Relaxed structures from a DFT study of interstitial H near the interface of pseudomorphic Al0.25Ga0.75N on GaN(0001)

They can include metastable forms and reference structures, such as a clean host or a free molecule. Learned potentials proposed many of the starting structures, and made any amorphous part.

A periodic cell (Al40Ga280HN320, charge -1), relaxed in HSE06:
641
Lattice="12.7344 11.0283 0 -12.7344 11.0283 0 0 0 25.7721" pbc="T T T"
N -0.004 1.841 0.714
N -4.778 4.592 0.715
N -1.592 4.593 0.715
N 1.589 4.594 0.715
N 4.778 4.593 0.71
N -6.368 7.349 0.671
N 0 7.348 0.67
N -3.185 7.352 0.716
N 3.182 7.355 0.715
N 6.362 7.362 0.674
N -11.142 10.108 0.716
N -7.967 10.099 0.717
N -4.775 10.107 0.708
N -1.589 10.099 0.719
N 1.593 10.107 0.716
N 4.771 10.111 0.714
N 7.96 10.11 0.715
N 11.142 10.112 0.714
N -3.141 12.841 0.734
N -9.561 12.865 0.673
N 0.009 12.868 0.719
N 3.186 12.867 0.67
N 6.367 12.868 0.714
N 9.549 12.866 0.67
N -1.591 15.623 0.709
N 1.59 15.622 0.715
N 4.777 15.621 0.715
N -3.18 18.393 0.717
N 0.001 18.382 0.671
N 3.182 18.379 0.714
N -6.407 12.844 0.766
N -4.776 15.669 0.766
Ga -3.185 3.67 1.336
Ga 0.001 3.676 1.349
Ga 3.188 3.669 1.333
Ga -4.781 6.436 1.336
Ga -1.588 6.436 1.336
Ga 1.587 6.435 1.335
Ga 4.783 6.432 1.333
Ga -9.552 9.186 1.348
Ga -6.367 9.188 1.333
Ga -3.186 9.194 1.346
Ga -0.001 9.181 1.335
Ga 3.182 9.19 1.349
Ga 6.363 9.187 1.336
Ga 9.553 9.193 1.348
Ga -7.982 11.939 1.35
Ga 7.962 11.95 1.336
Ga -11.141 11.951 1.336
Ga -4.771 11.96 1.339
Ga 1.598 11.951 1.335
Ga 4.769 11.951 1.335
Ga 11.137 11.951 1.335
Ga -6.357 14.698 1.347
Ga -3.193 14.694 1.338
Ga -0.006 14.703 1.346
Ga 3.181 14.699 1.336
Ga 6.366 14.704 1.349
Ga -4.78 17.485 1.35
Ga -1.591 17.461 1.333
Ga 1.585 17.463 1.335
Ga 4.779 17.464 1.336
Ga -0.001 20.213 1.336
Ga -1.578 11.938 1.353
N -3.185 3.674 3.296
N -0.001 3.676 3.304
N 3.182 3.673 3.296
N -4.778 6.433 3.296
N -1.591 6.433 3.296
N 1.589 6.433 3.295
N 4.777 6.435 3.296
N -9.554 9.187 3.305
N -6.369 9.186 3.296
N -3.184 9.188 3.304
N 0.002 9.184 3.297
N 3.183 9.19 3.304
N 6.365 9.192 3.297
N 9.551 9.194 3.304
N -11.146 11.948 3.297
N -7.973 11.941 3.313
N -4.775 11.944 3.307
N -1.582 11.94 3.317
N 1.597 11.948 3.297
N 4.774 11.95 3.295
N 7.96 11.95 3.295
N 11.139 11.95 3.295
N -6.37 14.705 3.312
N -3.182 14.704 3.307
N 0 14.704 3.304
N 3.183 14.702 3.296
N 6.367 14.704 3.304
N -4.778 17.477 3.313
N -1.591 17.464 3.296
N 1.589 17.462 3.296
N 4.776 17.461 3.296
N -0.002 20.217 3.296
Ga -0.002 1.837 3.93
Ga -4.775 4.596 3.93
Ga -1.593 4.595 3.93
Ga 1.593 4.595 3.929
Ga 4.775 4.595 3.929
Ga -6.368 7.353 3.932
Ga -3.185 7.351 3.929
Ga 0 7.351 3.933
Ga 3.184 7.35 3.929
Ga 6.364 7.356 3.938
Ga -11.145 10.109 3.93
Ga -7.961 10.105 3.934
Ga -4.777 10.109 3.931
Ga -1.59 10.105 3.935
Ga 1.59 10.109 3.93
Ga 4.775 10.111 3.93
Ga 7.957 10.11 3.93
Ga 11.143 10.111 3.93
Ga -9.556 12.866 3.938
Ga -6.371 12.863 3.926
Ga -3.181 12.864 3.929
Ga 0.004 12.865 3.935
Ga 3.184 12.866 3.934
Ga 6.366 12.865 3.93
Ga 9.549 12.866 3.934
Ga -4.775 15.628 3.926
Ga -1.594 15.624 3.931
Ga 1.59 15.623 3.929
Ga 4.773 15.624 3.93
Ga -3.182 18.383 3.934
Ga -0.002 18.38 3.932
Ga 3.181 18.378 3.93
N -0.002 1.838 5.889
N -4.776 4.594 5.889
N -1.593 4.595 5.889
N 1.59 4.595 5.889
N 4.772 4.596 5.891
N -3.185 7.35 5.889
N -6.368 7.35 5.89
N -0.001 7.351 5.891
N 3.182 7.352 5.889
N 6.364 7.355 5.895
N -11.144 10.109 5.889
N -7.96 10.106 5.893
N -4.777 10.106 5.891
N -1.592 10.105 5.894
N 1.591 10.109 5.89
N 4.774 10.111 5.889
N 7.958 10.11 5.89
N 11.142 10.111 5.889
N -9.555 12.867 5.895
N -6.37 12.865 5.89
N -3.183 12.865 5.892
N 0.003 12.867 5.894
N 3.184 12.866 5.891
N 6.366 12.866 5.889
N 9.549 12.866 5.891
N -4.776 15.625 5.89
N -1.591 15.625 5.892
N 1.592 15.624 5.889
N 4.775 15.623 5.889
N -3.182 18.383 5.894
N 0 18.381 5.89
N 3.183 18.379 5.889
Ga -3.185 3.676 6.523
Ga -0.001 3.676 6.523
Ga 3.182 3.677 6.524
Ga -4.776 6.432 6.523
Ga -1.593 6.433 6.523
Ga 1.591 6.432 6.523
Ga 4.773 6.433 6.524
Ga -9.553 9.189 6.524
Ga -6.368 9.189 6.524
Ga -3.185 9.189 6.524
Ga 0 9.189 6.524
Ga 3.183 9.19 6.523
Ga 6.366 9.192 6.524
Ga 9.55 9.192 6.524
Ga -11.145 11.947 6.524
Ga -7.96 11.946 6.521
Ga -4.777 11.947 6.519
Ga -1.592 11.946 6.521
Ga 1.592 11.947 6.525
Ga 4.775 11.947 6.524
Ga 7.958 11.947 6.524
Ga 11.142 11.948 6.524
Ga -6.368 14.704 6.519
Ga -3.185 14.705 6.519
Ga 0 14.705 6.524
Ga 3.183 14.705 6.523
Ga 6.366 14.704 6.523
Ga -4.776 17.462 6.521
Ga -1.592 17.461 6.524
Ga 1.591 17.461 6.523
Ga 4.774 17.461 6.523
Ga -0.001 20.219 6.523
N -3.185 3.676 8.48
N -0.001 3.676 8.482
N 3.182 3.677 8.481
N -4.776 6.432 8.48
N -1.593 6.432 8.48
N 1.591 6.433 8.48
N 4.774 6.434 8.481
N -9.553 9.189 8.483
N -6.368 9.189 8.481
N -3.185 9.189 8.484
N 0 9.189 8.481
N 3.183 9.19 8.482
N 6.366 9.192 8.481
N 9.55 9.192 8.484
N -11.145 11.947 8.481
N -7.961 11.946 8.48
N -4.777 11.946 8.479
N -1.592 11.946 8.48
N 1.592 11.947 8.482
N 4.775 11.948 8.481
N 7.958 11.948 8.481
N 11.141 11.948 8.481
N -6.369 14.705 8.481
N -3.184 14.705 8.479
N 0 14.705 8.484
N 3.183 14.705 8.48
N 6.366 14.704 8.483
N -4.776 17.463 8.48
N -1.592 17.462 8.481
N 1.591 17.461 8.48
N 4.774 17.461 8.48
N -0.002 20.219 8.48
Ga -0.002 1.837 9.116
Ga -4.775 4.595 9.116
Ga -1.594 4.596 9.116
Ga 1.592 4.596 9.116
Ga 4.773 4.596 9.114
Ga -6.368 7.351 9.113
Ga -3.185 7.35 9.116
Ga -0.001 7.352 9.113
Ga 3.182 7.351 9.116
Ga 6.366 7.353 9.112
Ga -11.145 10.11 9.116
Ga -7.959 10.11 9.114
Ga -4.778 10.11 9.114
Ga -1.591 10.11 9.114
Ga 1.59 10.11 9.116
Ga 4.775 10.11 9.117
Ga 7.957 10.111 9.117
Ga 11.143 10.11 9.116
Ga -9.552 12.866 9.112
Ga -6.368 12.865 9.112
Ga -3.185 12.866 9.11
Ga -0.001 12.865 9.115
Ga 3.183 12.866 9.114
Ga 6.366 12.865 9.117
Ga 9.55 12.866 9.114
Ga -4.775 15.624 9.112
Ga -1.594 15.624 9.114
Ga 1.592 15.624 9.116
Ga 4.773 15.624 9.116
Ga -3.185 18.38 9.115
Ga -0.001 18.381 9.113
Ga 3.182 18.379 9.116
N -0.002 1.835 11.074
N -4.774 4.596 11.074
N -1.596 4.596 11.074
N 1.592 4.597 11.073
N 4.771 4.597 11.072
N -3.185 7.348 11.073
N -6.368 7.351 11.068
N -0.001 7.352 11.068
N 3.182 7.35 11.073
N 6.366 7.353 11.067
N -11.146 10.111 11.073
N -7.958 10.11 11.072
N -4.779 10.11 11.072
N -1.59 10.11 11.072
N 1.589 10.11 11.073
N 4.776 10.111 11.074
N 7.955 10.111 11.074
N 11.144 10.111 11.074
N -9.553 12.866 11.067
N -6.369 12.863 11.07
N -3.184 12.866 11.065
N 0 12.863 11.072
N 3.183 12.866 11.069
N 6.366 12.863 11.074
N 9.549 12.866 11.069
N -4.774 15.625 11.071
N -1.595 15.625 11.072
N 1.594 15.625 11.073
N 4.772 15.624 11.073
N -3.184 18.379 11.072
N 0 18.381 11.068
N 3.183 18.377 11.073
Ga -3.185 3.674 11.712
Ga -0.001 3.676 11.7
Ga 3.182 3.674 11.709
Ga -4.779 6.434 11.711
Ga -1.591 6.434 11.711
Ga 1.588 6.434 11.711
Ga 4.776 6.435 11.71
Ga -9.552 9.19 11.699
Ga -6.368 9.188 11.709
Ga -3.185 9.19 11.698
Ga -0.001 9.188 11.71
Ga 3.182 9.191 11.7
Ga 6.366 9.188 11.711
Ga 9.55 9.191 11.7
Ga -11.142 11.948 11.71
Ga -7.962 11.948 11.708
Ga -4.775 11.948 11.707
Ga -1.595 11.948 11.708
Ga 1.593 11.948 11.711
Ga 4.772 11.948 11.712
Ga 7.96 11.949 11.713
Ga 11.139 11.949 11.712
Ga -6.368 14.704 11.696
Ga -3.185 14.702 11.707
Ga -0.001 14.704 11.698
Ga 3.183 14.702 11.711
Ga 6.366 14.704 11.701
Ga -4.779 17.463 11.708
Ga -1.591 17.463 11.71
Ga 1.589 17.463 11.711
Ga 4.776 17.462 11.711
Ga -0.001 20.217 11.711
N -0.002 3.676 13.648
N -9.553 9.19 13.646
N -3.184 9.189 13.645
N 3.182 9.191 13.648
N 9.549 9.192 13.647
N -6.369 14.705 13.643
N 0 14.705 13.645
N 6.366 14.704 13.648
N -3.185 3.641 13.672
N 3.181 3.642 13.669
N -4.807 6.449 13.671
N -1.563 6.45 13.671
N 1.56 6.451 13.671
N 4.804 6.452 13.669
N -6.369 9.154 13.669
N -0.001 9.155 13.67
N 6.366 9.157 13.671
N -11.115 11.964 13.67
N -7.991 11.964 13.667
N -4.747 11.964 13.667
N -1.622 11.964 13.667
N 1.621 11.964 13.67
N 4.744 11.965 13.672
N 7.988 11.965 13.673
N 11.111 11.965 13.672
N -3.184 14.67 13.667
N 3.183 14.669 13.671
N -4.807 17.48 13.668
N -1.562 17.48 13.669
N 1.561 17.479 13.671
N 4.804 17.478 13.671
N -0.001 20.185 13.671
Ga -0.001 1.84 14.29
Ga -4.778 4.594 14.29
Ga -1.591 4.594 14.29
Ga 1.588 4.595 14.288
Ga 4.775 4.595 14.285
Al -6.369 7.351 14.273
Ga -3.185 7.353 14.287
Al -0.001 7.353 14.275
Ga 3.182 7.355 14.288
Al 6.366 7.353 14.272
Ga -11.142 10.109 14.289
Ga -7.962 10.108 14.286
Ga -4.775 10.108 14.285
Ga -1.594 10.108 14.286
Ga 1.592 10.109 14.29
Ga 4.772 10.108 14.29
Ga 7.959 10.108 14.29
Ga 11.14 10.108 14.29
Al -9.553 12.866 14.272
Ga -6.369 12.868 14.284
Al -3.185 12.866 14.27
Ga -0.001 12.868 14.286
Al 3.182 12.866 14.276
Ga 6.366 12.868 14.291
Al 9.55 12.866 14.276
Ga -4.778 15.623 14.284
Ga -1.591 15.623 14.285
Ga 1.589 15.623 14.288
Ga 4.776 15.622 14.29
Ga -3.185 18.383 14.286
Al -0.001 18.381 14.274
Ga 3.182 18.383 14.289
N -0.001 1.873 16.245
N -4.807 4.577 16.245
N -1.563 4.577 16.245
N 1.558 4.579 16.243
N 4.802 4.579 16.239
N -6.369 7.35 16.166
N -3.185 7.385 16.242
N -0.002 7.353 16.169
N 3.181 7.389 16.243
N 6.366 7.354 16.165
N -11.113 10.092 16.244
N -7.992 10.091 16.239
N -4.746 10.089 16.239
N -1.623 10.091 16.239
N 1.62 10.092 16.245
N 4.743 10.092 16.245
N 7.988 10.092 16.245
N 11.111 10.092 16.245
N -9.553 12.866 16.164
N -6.369 12.901 16.236
N -3.184 12.866 16.161
N 0 12.901 16.239
N 3.182 12.866 16.17
N 6.366 12.901 16.246
N 9.549 12.866 16.171
N -4.807 15.607 16.236
N -1.561 15.608 16.239
N 1.562 15.607 16.242
N 4.805 15.605 16.245
N -3.185 18.417 16.24
N 0 18.382 16.167
N 3.183 18.416 16.244
Al -0.001 3.676 16.846
Ga 3.181 3.667 16.846
Ga -4.784 6.437 16.849
Ga -1.586 6.437 16.85
Ga 1.583 6.438 16.85
Ga 4.781 6.44 16.846
Al -9.551 9.191 16.846
Ga -6.37 9.181 16.845
Al -3.183 9.19 16.841
Al 3.181 9.191 16.846
Al 9.55 9.19 16.846
Ga -7.968 11.951 16.845
Ga -4.77 11.951 16.842
Ga -1.6 11.951 16.845
Al -6.369 14.705 16.837
Ga -3.184 14.697 16.842
Al 0 14.704 16.841
Al 6.366 14.704 16.846
Ga -4.784 17.467 16.845
Ga -1.586 17.468 16.845
Ga 1.584 17.466 16.849
Ga 4.781 17.465 16.849
Ga -3.185 3.667 16.851
Ga -0.003 9.183 16.851
Ga 6.365 9.181 16.851
Ga -11.135 11.952 16.851
Ga 1.596 11.952 16.852
Ga 4.766 11.951 16.852
Ga 7.965 11.951 16.852
Ga 11.134 11.951 16.851
Ga 3.182 14.695 16.85
Ga 0 20.211 16.85
N -0.002 3.675 18.737
N -9.551 9.191 18.736
N -3.18 9.187 18.729
N 3.18 9.192 18.737
N 9.549 9.19 18.737
N -6.371 14.706 18.723
N 0.004 14.702 18.729
N 6.366 14.703 18.738
N -3.185 3.637 18.806
N 3.178 3.637 18.798
N -4.809 6.451 18.804
N -1.56 6.451 18.805
N 1.557 6.453 18.805
N 4.806 6.457 18.798
N -6.373 9.149 18.797
N -0.004 9.154 18.806
N 6.365 9.153 18.806
N -11.11 11.967 18.806
N -7.995 11.965 18.796
N -4.745 11.963 18.792
N -1.625 11.966 18.796
N 1.62 11.967 18.807
N 4.74 11.966 18.807
N 7.99 11.965 18.807
N 11.109 11.966 18.807
N -3.182 14.67 18.792
N 3.183 14.666 18.805
N -4.809 17.483 18.796
N -1.56 17.487 18.797
N 1.559 17.481 18.804
N 4.806 17.478 18.804
N 0 20.183 18.805
Ga 0 1.845 19.413
Ga -4.784 4.591 19.412
Ga -1.586 4.591 19.412
Ga 1.583 4.591 19.412
Ga 4.777 4.594 19.398
Al 6.368 7.35 19.413
Al -6.369 7.352 19.409
Ga -3.184 7.36 19.41
Al -0.003 7.354 19.412
Ga 3.182 7.361 19.412
Ga -11.135 10.107 19.413
Ga -7.965 10.109 19.414
Ga -4.77 10.099 19.397
Ga -1.603 10.111 19.416
Ga 1.594 10.107 19.415
Ga 4.766 10.104 19.414
Ga 7.965 10.103 19.414
Ga 11.134 10.104 19.414
Al -9.548 12.867 19.412
Ga -6.369 12.875 19.401
Al -3.185 12.867 19.398
Ga -0.007 12.874 19.416
Al 3.179 12.865 19.413
Ga 6.365 12.873 19.413
Al 9.55 12.865 19.412
Ga -4.784 15.621 19.401
Ga -1.58 15.624 19.397
Ga 1.584 15.619 19.411
Ga 4.781 15.618 19.412
Ga -3.187 18.385 19.415
Al 0 18.382 19.409
Ga 3.183 18.39 19.413
N 4.792 4.586 21.343
N -6.369 7.346 21.296
N 6.368 7.348 21.3
N -0.004 7.356 21.3
N -4.745 10.069 21.34
N -9.546 12.867 21.3
N -6.368 12.905 21.345
N -3.189 12.869 21.276
N 3.179 12.865 21.301
N 9.549 12.864 21.301
N -4.81 15.605 21.345
N -1.541 15.617 21.34
N 0.004 18.386 21.297
N 0 1.874 21.37
N -4.809 4.574 21.369
N -1.562 4.574 21.369
N 1.554 4.579 21.367
N -3.184 7.384 21.366
N 3.179 7.393 21.367
N -11.108 10.093 21.369
N -7.989 10.096 21.369
N -1.631 10.099 21.372
N 1.619 10.093 21.37
N 4.741 10.089 21.37
N 7.99 10.088 21.37
N 11.109 10.089 21.37
N -0.01 12.905 21.372
N 6.365 12.901 21.37
N 1.564 15.607 21.366
N 4.808 15.602 21.368
N -3.187 18.414 21.369
N 3.185 18.421 21.369
Ga -4.77 11.935 21.943
Al -6.379 14.712 21.948
Ga -3.171 14.706 21.943
Ga -3.185 3.665 21.974
Al -0.001 3.675 21.975
Ga 3.183 3.67 21.973
Ga -4.785 6.437 21.973
Ga -1.586 6.436 21.974
Ga 1.581 6.44 21.974
Ga 4.78 6.438 21.973
Al -9.546 9.196 21.977
Ga -6.367 9.18 21.971
Al -3.186 9.188 21.972
Ga -0.01 9.189 21.979
Al 3.178 9.192 21.976
Ga 6.366 9.174 21.977
Al 9.549 9.183 21.978
Ga 4.763 11.949 21.975
Ga 7.965 11.948 21.975
Ga 11.136 11.949 21.975
Ga -11.128 11.955 21.976
Ga -7.951 11.963 21.995
Ga -1.626 11.967 22.002
Ga 1.587 11.955 21.979
Al 0 14.708 21.972
Ga 3.183 14.695 21.974
Al 6.366 14.702 21.975
Ga -4.785 17.447 21.996
Ga -1.583 17.467 21.971
Ga 1.585 17.468 21.974
Ga 4.782 17.464 21.974
Ga 0.003 20.212 21.975
N -6.431 14.742 23.807
N -3.185 3.633 23.93
N 3.167 3.641 23.928
N -0.005 3.674 23.868
N -4.811 6.446 23.93
N -1.557 6.447 23.93
N 1.55 6.458 23.93
N 4.797 6.467 23.928
N -6.378 9.13 23.926
N 6.366 9.146 23.933
N -9.545 9.195 23.87
N -3.179 9.17 23.864
N -0.013 9.16 23.934
N 3.175 9.197 23.869
N 9.549 9.185 23.87
N -4.749 11.873 23.856
N -11.102 11.971 23.932
N -7.968 11.984 23.945
N 1.611 11.972 23.934
N 4.736 11.965 23.931
N 7.991 11.964 23.931
N 11.108 11.965 23.931
N -3.107 14.719 23.856
N 0.019 14.71 23.864
N 3.188 14.662 23.93
N 6.367 14.7 23.868
N -4.812 17.452 23.945
N -1.546 17.502 23.926
N 1.562 17.485 23.93
N 4.807 17.473 23.93
N 0.006 20.187 23.931
N -1.679 11.997 23.953
Ga 0.004 1.841 24.531
Ga -4.781 4.589 24.532
Ga -1.589 4.59 24.533
Ga 1.582 4.594 24.532
Ga 4.768 4.6 24.52
Al -6.372 7.345 24.541
Al 6.375 7.335 24.542
Ga -3.182 7.352 24.532
Al -0.007 7.359 24.541
Ga 3.178 7.363 24.532
Ga -11.131 10.112 24.533
Ga -7.952 10.128 24.531
Ga -4.775 10.082 24.516
Ga -1.618 10.136 24.533
Ga 1.585 10.113 24.533
Ga 4.769 10.102 24.532
Ga 7.962 10.1 24.532
Ga 11.136 10.102 24.531
Al -9.531 12.869 24.542
Ga -0.036 12.875 24.533
Al 3.174 12.864 24.541
Ga 6.364 12.867 24.532
Al 9.55 12.863 24.541
Ga -1.568 15.636 24.516
Ga 1.593 15.622 24.532
Ga 4.779 15.617 24.533
Ga -3.196 18.366 24.531
Al 0.004 18.388 24.541
Ga 3.187 18.391 24.531
Ga -6.263 12.925 24.562
Al -3.326 12.948 24.587
Ga -4.774 15.505 24.562
H -4.753 13.772 25.205
